Relaxed point defects in Sc2Ti3O9 (C2/c)

Each is one defect in a periodic cell, named by the atoms that it adds and removes. Nearby atoms may have rearranged, and its site needn't be the most stable one. Unless it was free, the lattice is the bulk crystal's, which may come from another functional.

One O vacancy (O71Sc16Ti24, charge +3, atomic moments summing to 0.9 μB), loosely relaxed in r2SCAN:
111
Lattice="-6.7225 -2.5204 -7.0915 8.6938 -7.5611 0.16 -1.9713 -10.0815 6.9315" pbc="T T T"
O -1.349 -6.735 -6.531
O 1.471 -10.973 -5.203
O -3.466 -6.645 -4.791
Sc -6.121 -5.064 -4.374
O 0.485 -8.42 -4.302
Sc 2.602 -7.592 -4.187
Ti -2.602 -10.061 -4.13
O -4.398 -9.182 -4.084
Ti -2.593 -4.99 -4.085
O -4.424 -4.137 -3.964
O -0.854 -10.8 -3.783
O -0.854 -5.72 -3.706
Ti 0.972 -10.067 -3.456
O -5.868 -6.873 -3.411
O 2.824 -9.373 -3.168
O -2.306 -8.491 -3.118
Ti -4.141 -7.637 -3.013
O -2.324 -3.424 -3.019
Ti 4.589 -10.09 -2.863
O -7.187 -9.211 -2.798
Sc -0.628 -12.569 -2.74
Sc -0.64 -7.518 -2.737
O 1.476 -11.728 -2.642
O 1.48 -6.691 -2.624
O -3.251 -11.003 -2.337
O -3.218 -5.988 -2.305
O 5.357 -8.443 -2.099
O 0.485 -14.209 -1.741
O 0.485 -9.167 -1.742
O 0.484 -4.123 -1.725
O -4.466 -13.549 -1.314
O -4.432 -8.487 -1.346
O 4.119 -6.035 -1.222
O 4.287 -10.889 -1.048
Sc -7.051 -10.022 -0.906
O -0.463 -16.772 -0.823
Sc 1.59 -12.592 -0.779
O -0.507 -11.735 -0.846
O -0.466 -6.702 -0.831
Sc 1.616 -2.506 -0.76
O -0.544 -1.623 -0.811
Ti -3.575 -10.132 -0.687
Sc 1.511 -7.453 -0.742
Ti -3.53 -5.151 -0.674
Ti -3.586 -15.193 -0.574
O -5.368 -10.998 -0.583
Ti 5.284 -7.357 -0.573
O 3.337 -13.449 -0.417
O 3.293 -3.466 -0.409
O -1.85 -14.478 -0.193
O -1.829 -9.394 -0.238
O -1.843 -4.305 -0.21
Ti -8.578 -12.603 -0.129
O 6.909 -6.797 -0.062
Ti 0.029 -15.106 -0.017
Ti -0.038 -10.089 -0.014
Ti -0.046 -4.988 0.017
O -6.836 -13.31 0.09
O 1.867 -15.768 0.205
O 1.857 -10.753 0.168
O 1.805 -5.724 0.239
O -3.294 -11.698 0.416
O 5.079 -9.157 0.353
O -3.275 -6.659 0.394
Ti -5.066 -12.536 0.494
Ti 3.588 -15.052 0.646
Sc -1.6 -12.652 0.748
Ti 3.53 -4.996 0.666
Sc -1.549 -17.593 0.78
O 0.509 -13.453 0.824
Ti 3.553 -10.374 0.842
O 0.541 -8.431 0.82
Sc -1.593 -7.609 0.763
O 0.471 -3.359 0.827
O 0.548 -18.498 0.854
Sc 7.033 -10.043 0.906
O -4.258 -14.233 1.171
O -4.221 -9.139 1.163
O 4.367 -6.799 1.176
O 4.526 -11.768 1.413
O -0.461 -16.012 1.748
O -0.485 -10.985 1.722
O -0.51 -5.945 1.73
O -5.416 -11.69 2.172
O 3.276 -14.228 2.315
O 3.281 -9.19 2.251
O -1.492 -13.458 2.64
O -1.478 -8.432 2.641
Sc 0.63 -12.623 2.71
Sc 0.623 -7.612 2.724
O 7.191 -10.942 2.764
Ti -4.536 -9.999 2.796
O 2.333 -16.722 2.998
O 2.345 -11.671 2.988
Ti 4.137 -12.638 3.17
O -2.826 -10.75 3.265
O 5.878 -13.32 3.444
Ti -1 -15.106 3.458
Ti -0.971 -10.091 3.471
Ti -0.972 -5.049 3.45
O 0.848 -14.425 3.686
O 0.869 -9.408 3.681
Ti 2.555 -15.173 4.046
O 4.379 -16.055 4.121
O 4.397 -11.013 4.103
Ti 2.575 -10.164 4.147
Sc -2.595 -12.553 4.229
O -0.477 -11.74 4.302
Sc 6.117 -15.134 4.405
O 3.438 -13.528 4.798
O -1.437 -9.176 5.219

One Sc vacancy (O72Sc15Ti24, charge -3), loosely relaxed in r2SCAN:
111
Lattice="-6.7225 -2.5204 -7.0915 8.6938 -7.5611 0.16 -1.9713 -10.0815 6.9315" pbc="T T T"
O 1.481 -11.022 -5.217
O -3.432 -6.639 -4.786
Sc -6.089 -5.103 -4.39
O 0.498 -8.448 -4.291
Ti -2.559 -9.994 -4.104
Sc 2.574 -7.602 -4.149
Ti -2.569 -5.021 -4.12
O -4.399 -4.148 -4.064
O -4.375 -9.164 -4.031
O -0.863 -10.822 -3.741
Ti -7.686 -7.574 -3.611
O -0.856 -5.746 -3.643
Ti 0.996 -10.111 -3.484
O -5.854 -6.896 -3.413
Ti 0.978 -5.076 -3.418
O 2.825 -9.442 -3.276
O -2.251 -8.431 -3.052
O -2.319 -3.421 -3.052
Ti -4.072 -7.596 -2.967
Ti 4.567 -10.157 -2.825
O -7.192 -9.236 -2.789
Sc -0.617 -12.574 -2.7
O 1.47 -6.66 -2.672
O 1.5 -11.777 -2.646
Sc -0.461 -7.56 -2.57
O -3.251 -10.986 -2.303
O -3.3 -5.928 -2.301
O 5.397 -8.469 -2.166
O 0.405 -9.332 -1.819
O 0.504 -14.234 -1.73
O 0.49 -4.137 -1.727
O -4.418 -13.484 -1.333
O -4.416 -8.461 -1.323
O 4.229 -10.989 -1.177
O 4.31 -5.88 -1.153
Sc -7.104 -10.074 -0.894
O -0.516 -16.781 -0.825
O -0.497 -11.763 -0.823
O -0.68 -6.66 -0.794
O -0.518 -1.662 -0.847
Ti -3.564 -15.163 -0.653
Sc 1.59 -12.564 -0.738
Sc 1.58 -2.497 -0.715
O -5.398 -10.984 -0.579
Ti -3.564 -10.134 -0.641
Ti -3.551 -5.063 -0.617
Ti 4.969 -7.645 -0.507
O 3.273 -13.517 -0.414
O 3.285 -8.426 -0.427
O -1.822 -14.406 -0.227
O -1.861 -9.405 -0.231
O -1.874 -4.344 -0.243
Ti 0.091 -9.975 -0.07
O 6.864 -6.877 -0.051
Ti -0.015 -15.13 0.034
Ti 0.125 -5.178 -0.012
O -6.841 -13.297 0.062
Ti 8.618 -7.548 0.14
O 1.839 -15.822 0.214
O 1.834 -10.771 0.213
O 1.878 -5.611 0.265
O -3.27 -16.684 0.432
O -3.301 -11.69 0.422
O -3.323 -6.644 0.436
Ti -5.136 -12.562 0.479
Ti 3.565 -15.055 0.632
Ti 3.543 -9.914 0.591
O 5.397 -9.182 0.561
Ti 3.581 -5.001 0.607
Sc -1.587 -12.592 0.748
Sc -1.62 -17.69 0.765
Sc -1.63 -7.621 0.765
O 0.47 -3.391 0.83
O 0.499 -18.515 0.853
O 0.525 -13.481 0.852
Sc 7.093 -10.16 0.894
O 0.385 -8.475 0.885
O -4.239 -14.196 1.172
O -4.255 -9.166 1.167
O 4.437 -11.689 1.317
O 4.472 -6.625 1.323
O -0.496 -16.03 1.714
O -0.474 -5.966 1.747
O -0.49 -11 1.769
O -5.432 -11.682 2.128
O 3.26 -14.199 2.301
O 3.247 -9.132 2.296
O -1.491 -13.453 2.626
Sc 0.607 -12.641 2.738
O -1.523 -8.43 2.668
Sc 0.659 -7.59 2.678
O 7.204 -10.973 2.798
Ti -4.574 -10.035 2.814
Ti 4.139 -12.53 2.934
O 2.309 -16.728 3.046
O 2.313 -11.693 3.045
O -2.834 -10.772 3.252
O 5.873 -13.293 3.407
Ti -0.972 -10.095 3.423
O 0.867 -14.425 3.698
O 0.855 -9.388 3.687
O 4.409 -16.025 4.029
O 4.409 -10.976 4.025
Ti 2.599 -15.151 4.106
Ti 2.603 -10.117 4.096
Sc -2.582 -12.584 4.197
O -0.481 -11.735 4.321
Sc 6.094 -15.09 4.384
O 3.473 -13.507 4.793
O -1.48 -9.175 5.215
O 1.348 -13.46 6.51

One Ti vacancy (O72Sc16Ti23, charge -3, atomic moments summing to 0.8 μB), loosely relaxed in r2SCAN:
111
Lattice="-6.7225 -2.5204 -7.0915 8.6938 -7.5611 0.16 -1.9713 -10.0815 6.9315" pbc="T T T"
O -1.29 -6.722 -6.551
O 1.473 -11.069 -5.042
O -3.441 -6.645 -4.791
O 0.48 -8.445 -4.302
Sc -6.099 -5.073 -4.332
Sc 2.59 -7.612 -4.183
Ti -2.601 -10.035 -4.127
Ti -2.578 -4.988 -4.111
O -4.413 -9.182 -4.024
O -4.384 -4.154 -4.038
O -0.875 -10.775 -3.681
O -0.849 -5.737 -3.67
Ti 1.014 -10.143 -3.55
Ti 0.985 -5.041 -3.467
O -5.857 -6.889 -3.399
O 2.838 -9.414 -3.245
O -2.309 -8.459 -3.068
Ti -4.114 -7.603 -2.972
O -2.314 -3.442 -3.021
Ti 4.577 -10.135 -2.813
O -7.21 -9.207 -2.794
Sc -0.606 -12.587 -2.73
Sc -0.597 -7.561 -2.724
O 1.498 -11.756 -2.574
O 1.482 -6.691 -2.626
O -3.258 -10.99 -2.307
O -3.255 -5.959 -2.281
O 5.373 -8.476 -2.173
O 0.49 -14.228 -1.733
O 0.495 -9.155 -1.697
O 0.494 -4.152 -1.737
O -4.374 -13.498 -1.315
O -4.403 -8.445 -1.32
O 4.243 -11.004 -1.164
O 4.153 -5.947 -1.199
O -0.518 -16.808 -0.852
Sc -7.142 -10.216 -0.899
O -0.543 -1.794 -0.89
O -0.511 -11.746 -0.847
O -0.508 -6.665 -0.843
Sc 1.594 -12.599 -0.725
Sc 1.58 -7.51 -0.728
Sc 1.52 -2.261 -0.664
Ti -3.558 -15.224 -0.613
O -5.348 -10.965 -0.577
Ti -3.551 -10.129 -0.649
Ti -3.561 -5.077 -0.627
Ti 5.066 -7.616 -0.492
O 3.301 -13.522 -0.43
O 3.219 -8.518 -0.42
O -1.82 -14.462 -0.241
O -1.825 -9.361 -0.246
O 6.66 -6.887 -0.194
O -1.851 -4.315 -0.176
Ti 0.006 -15.189 0.028
Ti 0 -10.082 -0.001
Ti -0.007 -4.974 -0.031
O 1.85 -15.849 0.173
O -6.659 -13.277 0.19
O 1.824 -10.803 0.242
O 1.82 -5.703 0.238
O -3.22 -11.646 0.417
O -3.302 -6.642 0.427
Ti -5.066 -12.548 0.489
Ti 3.559 -15.087 0.624
Ti 3.55 -10.035 0.645
O 5.346 -9.198 0.574
Ti 3.557 -4.941 0.61
Sc -1.519 -17.903 0.66
Sc -1.581 -12.654 0.724
Sc -1.595 -7.566 0.721
O 0.507 -13.499 0.84
O 0.51 -8.418 0.845
O 0.517 -3.356 0.85
O 0.543 -18.364 0.887
Sc 7.141 -9.946 0.897
O -4.154 -14.217 1.196
O -4.245 -9.16 1.16
O 4.402 -11.719 1.317
O 4.375 -6.667 1.312
O -0.495 -16.013 1.733
O -0.496 -11.008 1.694
O -0.492 -5.936 1.73
O -5.375 -11.687 2.169
O 3.254 -14.205 2.278
O 3.257 -9.174 2.305
O -1.482 -13.474 2.622
O -1.499 -8.406 2.571
Sc 0.597 -12.604 2.72
Sc 0.605 -7.577 2.728
O 7.209 -10.956 2.792
Ti -4.578 -10.028 2.81
O 2.312 -16.722 3.017
Ti 4.113 -12.561 2.969
O 2.309 -11.705 3.065
O -2.838 -10.748 3.241
O 5.856 -13.275 3.397
Ti -1.014 -10.018 3.548
Ti -0.986 -5.041 3.465
O 0.848 -14.427 3.666
O 0.874 -9.389 3.678
O 4.383 -16.009 4.035
O 4.413 -10.982 4.021
Ti 2.577 -15.177 4.107
Ti 2.602 -10.129 4.124
Sc -2.592 -12.551 4.178
Sc 6.099 -15.091 4.33
O -0.48 -11.718 4.297
O 3.441 -13.519 4.788
O -1.473 -9.093 5.04
O 1.291 -13.443 6.548

One interstitial O atom (O73Sc16Ti24, charge -2), loosely relaxed in r2SCAN:
113
Lattice="-6.7225 -2.5204 -7.0915 8.6938 -7.5611 0.16 -1.9713 -10.0815 6.9315" pbc="T T T"
O -1.348 -6.695 -6.466
O 1.526 -10.986 -5.201
O -3.489 -6.662 -4.784
Sc -6.088 -5.11 -4.359
O 0.503 -8.416 -4.294
Sc 2.586 -7.561 -4.2
Ti -2.579 -10.054 -4.1
Ti -2.579 -4.985 -4.112
O -4.422 -9.214 -4.035
O -4.406 -4.17 -3.99
O -0.793 -10.753 -3.75
O -0.838 -5.743 -3.695
Ti 1.026 -10.084 -3.483
Ti 0.9 -15.114 -3.353
O -5.87 -6.9 -3.4
O 2.852 -9.375 -3.261
Ti 0.992 -4.986 -3.344
O -2.316 -8.456 -3.081
Ti -4.149 -7.636 -3.008
O -2.298 -3.542 -2.911
Ti 4.597 -10.106 -2.836
O -7.187 -9.219 -2.761
Sc -0.657 -12.52 -2.726
Sc -0.634 -7.518 -2.718
O 1.506 -11.729 -2.628
O 1.493 -6.699 -2.608
O -3.058 -10.969 -2.329
O -3.255 -6.002 -2.299
O 5.447 -8.501 -2.094
O 0.485 -14.194 -1.729
O 0.516 -9.182 -1.747
O 0.492 -4.118 -1.734
O -5.197 -11.365 -1.38
O -4.424 -13.619 -1.254
O -4.487 -8.497 -1.333
O 4.255 -5.972 -1.188
O 4.242 -10.968 -1.12
Sc -6.898 -10.104 -0.857
O -0.458 -16.798 -0.803
O -0.491 -11.767 -0.837
O -0.554 -6.699 -0.823
O -0.499 -1.645 -0.829
Sc 1.593 -12.547 -0.733
Sc 1.579 -7.542 -0.73
Ti -3.549 -5.017 -0.742
Sc 1.602 -2.494 -0.729
Ti -3.556 -15.201 -0.595
Ti -3.721 -10.135 -0.609
Ti 5.112 -7.634 -0.488
O 3.317 -13.453 -0.442
O 3.285 -8.451 -0.393
O 3.283 -3.458 -0.399
O -1.824 -9.441 -0.324
O -1.831 -14.495 -0.187
O -1.83 -4.31 -0.2
O 6.875 -6.86 -0.07
O -6.824 -13.247 0.045
Ti -0.065 -10.072 -0.035
Ti 0.064 -15.193 0.087
Ti -0.076 -5.111 0.113
O 1.878 -15.752 0.191
O 1.835 -10.765 0.248
O 1.807 -5.754 0.25
Ti -5.089 -12.471 0.378
O -3.263 -11.707 0.387
O -3.295 -6.51 0.402
O -5.396 -10.438 0.596
O 5.395 -9.164 0.608
Ti 3.639 -14.949 0.665
Sc -1.589 -12.691 0.74
Ti 3.553 -10.033 0.68
Ti 3.552 -5.012 0.669
O 0.527 -18.506 0.842
Sc -1.602 -17.674 0.76
O 0.515 -13.469 0.847
O 0.424 -8.43 0.811
Sc -1.792 -7.719 0.775
O 0.506 -3.394 0.841
Sc 7.101 -10.082 0.933
O -4.259 -14.203 1.193
O -3.822 -8.84 1.186
O 4.433 -6.649 1.32
O 4.425 -11.639 1.393
O -0.463 -16.047 1.73
O -0.529 -11.026 1.694
O -0.558 -5.965 1.734
O 3.235 -14.146 2.296
O -5.261 -11.907 2.32
O 3.262 -9.166 2.338
Ti -4.6 -10.055 2.522
O -1.496 -13.471 2.65
Sc 0.654 -12.642 2.734
O -1.498 -8.413 2.671
Sc 0.563 -7.571 2.692
O 7.197 -10.943 2.812
O 2.368 -16.766 2.958
Ti 4.068 -12.447 3.043
O 2.299 -11.675 3.173
O -2.842 -10.757 3.189
Ti -0.992 -10.114 3.404
O 0.813 -9.456 3.446
O 5.858 -13.289 3.482
O 0.862 -14.464 3.676
O 4.408 -16.054 3.973
Ti 2.689 -15.203 4.123
O 4.373 -10.956 4.145
Sc -2.642 -12.521 4.201
O -0.496 -11.737 4.3
Ti 2.508 -9.958 4.281
Sc 6.098 -15.127 4.425
O 3.481 -13.576 4.834
O -1.424 -9.179 5.209
Ti -1.952 -10.05 6.902

One interstitial O atom (O73Sc16Ti24, charge -1, atomic moments summing to 0.9 μB), loosely relaxed in r2SCAN:
113
Lattice="-6.7225 -2.5204 -7.0915 8.6938 -7.5611 0.16 -1.9713 -10.0815 6.9315" pbc="T T T"
O -1.347 -6.68 -6.471
O 1.521 -10.988 -5.19
O -3.489 -6.658 -4.781
Sc -6.085 -5.107 -4.352
O 0.497 -8.41 -4.285
Sc 2.589 -7.559 -4.194
Ti -2.575 -10.044 -4.116
Ti -2.583 -4.983 -4.111
O -4.415 -9.215 -4.022
O -4.404 -4.155 -4.01
O -0.798 -10.745 -3.745
O -0.843 -5.742 -3.689
Ti 1.033 -10.089 -3.515
O -5.872 -6.901 -3.391
Ti 0.915 -15.093 -3.349
O 2.855 -9.372 -3.261
Ti 0.976 -4.992 -3.347
O -2.317 -8.464 -3.067
Ti -4.139 -7.631 -2.993
O -2.3 -3.526 -2.936
Ti 4.595 -10.108 -2.844
O -7.203 -9.212 -2.771
Sc -0.661 -12.508 -2.719
Sc -0.631 -7.524 -2.708
O 1.499 -11.723 -2.626
O 1.492 -6.695 -2.606
O -3.069 -11.012 -2.33
O -3.262 -5.992 -2.301
O 5.453 -8.488 -2.103
O 0.476 -14.188 -1.731
O 0.516 -9.174 -1.73
O 0.493 -4.117 -1.733
O -5.299 -11.287 -1.352
O -4.417 -13.591 -1.281
O -4.465 -8.486 -1.311
O 4.235 -5.973 -1.187
O 4.249 -10.972 -1.133
Sc -7.007 -10.058 -0.874
O -0.471 -16.786 -0.805
O -0.493 -11.755 -0.826
O -0.546 -6.703 -0.813
O -0.5 -1.646 -0.82
Sc 1.596 -12.557 -0.735
Ti -3.663 -10.139 -0.657
Sc 1.589 -7.526 -0.726
Ti -3.552 -5.027 -0.721
Sc 1.595 -2.497 -0.72
Ti -3.556 -15.203 -0.609
Ti 5.108 -7.632 -0.493
O 3.317 -13.464 -0.424
O 3.29 -8.455 -0.4
O 3.287 -3.443 -0.4
O -1.832 -9.436 -0.308
O -1.838 -14.469 -0.186
O -1.831 -4.316 -0.203
Ti -0.022 -10.056 -0.063
O 6.864 -6.864 -0.058
Ti 0.034 -15.169 0.101
O -6.83 -13.25 0.05
Ti -0.074 -5.108 0.122
O 1.861 -15.741 0.198
O 1.835 -10.764 0.236
O 1.81 -5.74 0.256
Ti -5.106 -12.515 0.383
O -3.284 -11.702 0.358
O -5.436 -10.505 0.433
O -3.293 -6.547 0.404
O 5.394 -9.165 0.596
Ti 3.632 -14.981 0.662
Ti 3.567 -10.036 0.661
Ti 3.549 -4.998 0.668
Sc -1.61 -17.678 0.769
Sc -1.595 -12.661 0.751
O 0.445 -8.431 0.828
Sc -1.753 -7.707 0.775
O 0.501 -3.392 0.849
O 0.502 -18.505 0.85
O 0.507 -13.458 0.852
Sc 7.095 -10.089 0.934
O -4.267 -14.191 1.183
O -3.887 -8.902 1.237
O 4.434 -6.64 1.323
O 4.444 -11.656 1.366
O -0.474 -16.041 1.733
O -0.51 -11.014 1.725
O -0.547 -5.968 1.737
O 3.254 -14.168 2.306
O -5.259 -11.849 2.308
O 3.282 -9.176 2.322
Ti -4.558 -10.033 2.64
O -1.495 -13.467 2.653
Sc 0.654 -12.649 2.742
O -1.485 -8.423 2.673
Sc 0.574 -7.576 2.711
O 7.196 -10.939 2.815
O 2.383 -16.763 2.94
Ti 4.113 -12.5 3.001
O 2.325 -11.69 3.125
O -2.814 -10.763 3.226
Ti -0.985 -10.127 3.398
O 5.861 -13.299 3.458
O 0.863 -9.45 3.529
O 0.865 -14.471 3.678
O 4.403 -16.072 4.039
Ti 2.656 -15.196 4.131
O 4.396 -10.987 4.104
Sc -2.63 -12.546 4.222
Ti 2.577 -10.048 4.201
O -0.482 -11.738 4.311
Sc 6.095 -15.119 4.414
O 3.475 -13.575 4.828
O -1.446 -9.174 5.216
Ti -1.972 -10.037 6.883

One interstitial Sc atom (O72Sc17Ti24, charge +3), loosely relaxed in r2SCAN:
113
Lattice="-6.7225 -2.5204 -7.0915 8.6938 -7.5611 0.16 -1.9713 -10.0815 6.9315" pbc="T T T"
Ti 1.924 -10.078 -6.849
O -1.335 -6.642 -6.483
O 1.483 -10.991 -5.18
O -3.458 -6.647 -4.788
Sc -6.088 -5.072 -4.351
O 0.516 -8.444 -4.263
Ti -2.588 -10.045 -4.107
O -4.388 -9.175 -4.072
Sc 2.585 -7.749 -4.119
Ti -2.594 -4.961 -4.116
O -4.375 -4.137 -4.066
O -0.848 -10.788 -3.674
O -0.816 -5.75 -3.707
Ti 0.938 -10.13 -3.402
O -5.855 -6.895 -3.424
Ti 0.914 -5.054 -3.411
O 2.823 -9.486 -3.183
O -2.301 -8.484 -3.071
Ti -4.097 -7.578 -3.098
O -2.296 -3.433 -3.049
Ti 4.584 -10.119 -2.832
O -7.22 -9.223 -2.813
Sc -0.642 -12.59 -2.722
Sc -0.617 -7.553 -2.698
O 1.484 -11.77 -2.612
O 1.517 -6.695 -2.612
O -3.235 -11.041 -2.309
O -3.2 -5.946 -2.344
O 5.437 -8.476 -2.14
O 0.485 -14.193 -1.783
O 0.497 -9.194 -1.717
O 0.527 -4.125 -1.721
O -4.35 -8.492 -1.379
O -4.492 -13.53 -1.332
O 4.284 -10.975 -1.175
O 4.238 -6 -1.071
O -0.559 -16.791 -0.855
Sc -7.091 -10.064 -0.923
O -0.484 -11.79 -0.801
O -0.465 -6.699 -0.831
O -0.51 -1.64 -0.801
Sc 1.648 -12.586 -0.734
Ti -3.525 -10.2 -0.662
Sc 1.625 -7.542 -0.726
Ti -3.515 -4.998 -0.746
Sc 1.605 -2.454 -0.706
Ti -3.692 -15.172 -0.591
O -5.378 -10.975 -0.594
O 3.393 -13.489 -0.523
O 3.323 -8.487 -0.401
Ti 5.148 -7.685 -0.444
Ti -0.18 -15.07 -0.325
O -1.879 -14.391 -0.267
O -1.786 -4.338 -0.257
O -1.817 -9.426 -0.234
O 1.896 -15.778 0.048
Ti 0.013 -10.131 0.022
O 6.854 -6.858 -0.011
Ti 0.044 -5.03 -0.036
O -6.863 -13.258 0.084
O 1.852 -10.8 0.229
Ti -4.776 -7.517 0.188
O 1.856 -5.735 0.238
O -3.31 -11.714 0.428
O -3.177 -6.614 0.356
Ti -5.153 -12.528 0.467
O 5.401 -9.192 0.622
Ti 3.563 -10.034 0.672
Sc -1.524 -7.637 0.726
Ti 3.586 -5.041 0.683
O 0.507 -18.483 0.845
Sc -1.605 -17.659 0.807
Sc -1.62 -12.621 0.798
O 0.52 -8.454 0.842
O 0.522 -3.389 0.847
O 0.54 -13.548 0.876
Sc 7.102 -10.137 0.926
O -4.253 -14.204 1.139
O -4.231 -9.162 1.155
O 4.479 -11.695 1.286
O 4.464 -6.658 1.347
O -0.521 -10.994 1.732
O -0.458 -5.973 1.715
O -0.376 -16.018 1.758
Sc 1.524 -15.133 1.876
O -5.471 -11.64 2.145
O 3.322 -14.23 2.184
O 3.231 -9.172 2.304
O -1.492 -8.425 2.628
O -1.496 -13.463 2.667
Sc 0.665 -7.644 2.733
Sc 0.53 -12.471 2.801
O 7.215 -10.955 2.794
Ti -4.555 -10.039 2.787
Ti 4.136 -12.567 2.892
O 2.245 -16.663 3.047
O 2.335 -11.732 3.014
O -2.857 -10.748 3.23
Ti -0.95 -5.095 3.324
O 5.882 -13.286 3.363
Ti -1.02 -10.009 3.553
O 0.915 -14.366 3.674
O 0.838 -9.444 3.688
O 4.396 -11.015 4.015
O 4.365 -16.04 4.096
Ti 2.625 -10.174 4.103
Sc -2.606 -12.521 4.239
Sc 6.083 -15.068 4.327
O -0.538 -11.702 4.35
Ti 2.703 -15.15 4.383
O 3.5 -13.523 4.815
O -1.516 -9.151 5.194
O 1.324 -13.55 6.483

One interstitial Ti atom (O72Sc16Ti25, charge +4), loosely relaxed in r2SCAN:
113
Lattice="-6.7225 -2.5204 -7.0915 8.6938 -7.5611 0.16 -1.9713 -10.0815 6.9315" pbc="T T T"
Ti 1.891 -10.108 -6.837
O -1.358 -6.643 -6.506
O 1.469 -11.01 -5.212
O -3.458 -6.638 -4.773
Sc -6.111 -5.11 -4.378
O 0.471 -8.431 -4.33
Sc 2.541 -7.63 -4.252
Ti -2.561 -10.033 -4.132
O -4.361 -9.161 -4.081
Ti -2.576 -4.96 -4.113
O -4.413 -4.143 -4.08
O -0.838 -10.782 -3.72
O -0.857 -5.688 -3.714
Ti 0.965 -10.082 -3.467
O -5.868 -6.905 -3.409
O 2.791 -9.405 -3.247
Ti -4.109 -7.554 -3.064
O -2.317 -8.51 -3.004
O -2.348 -3.408 -3.035
Sc -0.604 -12.58 -2.753
Ti 4.494 -10.206 -2.811
Sc -0.637 -7.498 -2.772
O 1.481 -11.743 -2.656
O 1.477 -6.681 -2.682
O -3.195 -11.039 -2.382
O -3.254 -5.954 -2.315
O 5.351 -8.493 -2.099
O 0.514 -14.241 -1.76
O 0.463 -9.169 -1.752
O 0.507 -4.103 -1.752
O -4.393 -13.467 -1.302
O -4.479 -8.48 -1.342
O 4.188 -11.044 -1.169
O 4.178 -5.951 -1.146
O -0.482 -16.807 -0.871
O -0.52 -11.733 -0.864
Sc -7.071 -10.066 -0.934
Ti -3.673 -10.09 -0.934
O -0.465 -6.664 -0.895
Sc 1.612 -12.586 -0.781
Sc 1.634 -7.489 -0.796
O -0.495 -1.647 -0.849
Ti -3.577 -5.097 -0.659
Sc 1.606 -2.459 -0.737
Ti -3.583 -15.161 -0.638
O -5.32 -10.979 -0.603
O 3.291 -13.536 -0.4
O 3.284 -8.489 -0.4
Ti 5.057 -7.591 -0.369
O -1.823 -14.527 -0.294
O -1.841 -4.394 -0.24
Ti 0.062 -15.175 -0.061
Ti 0.083 -10.077 -0.084
O -1.909 -9.347 -0.145
O 6.844 -6.892 -0.053
Ti 0.057 -4.985 -0.092
O -6.832 -13.256 0.067
O 1.854 -15.846 0.212
O 1.791 -10.798 0.247
O 1.832 -5.72 0.222
O -3.319 -6.683 0.407
Ti -5.161 -12.566 0.513
O -3.178 -11.542 0.501
Sc -1.587 -12.79 0.637
O 5.374 -9.188 0.597
Ti 3.564 -4.962 0.628
Sc -1.624 -17.658 0.709
Ti 3.581 -15.045 0.653
Ti 3.572 -10.037 0.668
Sc -1.521 -7.42 0.673
O 0.504 -18.514 0.799
O 0.478 -13.48 0.787
O 0.506 -8.422 0.786
O 0.504 -3.373 0.812
Sc 7.065 -10.168 0.887
O -4.203 -14.141 1.158
O 4.456 -11.701 1.309
O -4.159 -9.203 1.302
O 4.465 -6.637 1.307
Ti -2.523 -10.095 1.575
O -0.501 -16.029 1.696
O -0.685 -10.934 1.698
O -0.465 -5.949 1.715
O -5.477 -11.666 2.137
O 3.256 -14.223 2.309
O 3.257 -9.174 2.289
O -1.585 -8.559 2.537
O -1.489 -13.44 2.604
Sc 0.688 -7.536 2.633
Sc 0.601 -12.635 2.652
O 7.214 -10.976 2.774
Ti 4.147 -12.597 2.924
O 2.312 -11.709 3.013
O 2.216 -16.673 3.052
Ti 3.786 -17.606 3.27
O -2.898 -10.753 3.275
Ti -0.965 -15.13 3.378
O 5.867 -13.322 3.368
Ti -0.986 -5.075 3.443
O 0.826 -14.383 3.666
Ti -0.759 -10.007 3.737
O 0.913 -9.326 3.707
O 4.421 -11.025 4.023
O 4.32 -16.018 4.147
Ti 2.689 -10.229 4.082
Ti 2.541 -15.081 4.196
Sc -2.594 -12.598 4.205
O -0.501 -6.772 4.227
Sc 6.057 -15.101 4.344
O -0.436 -11.727 4.289
O 3.435 -13.497 4.782
O -1.475 -9.162 5.202
O 1.321 -13.493 6.51
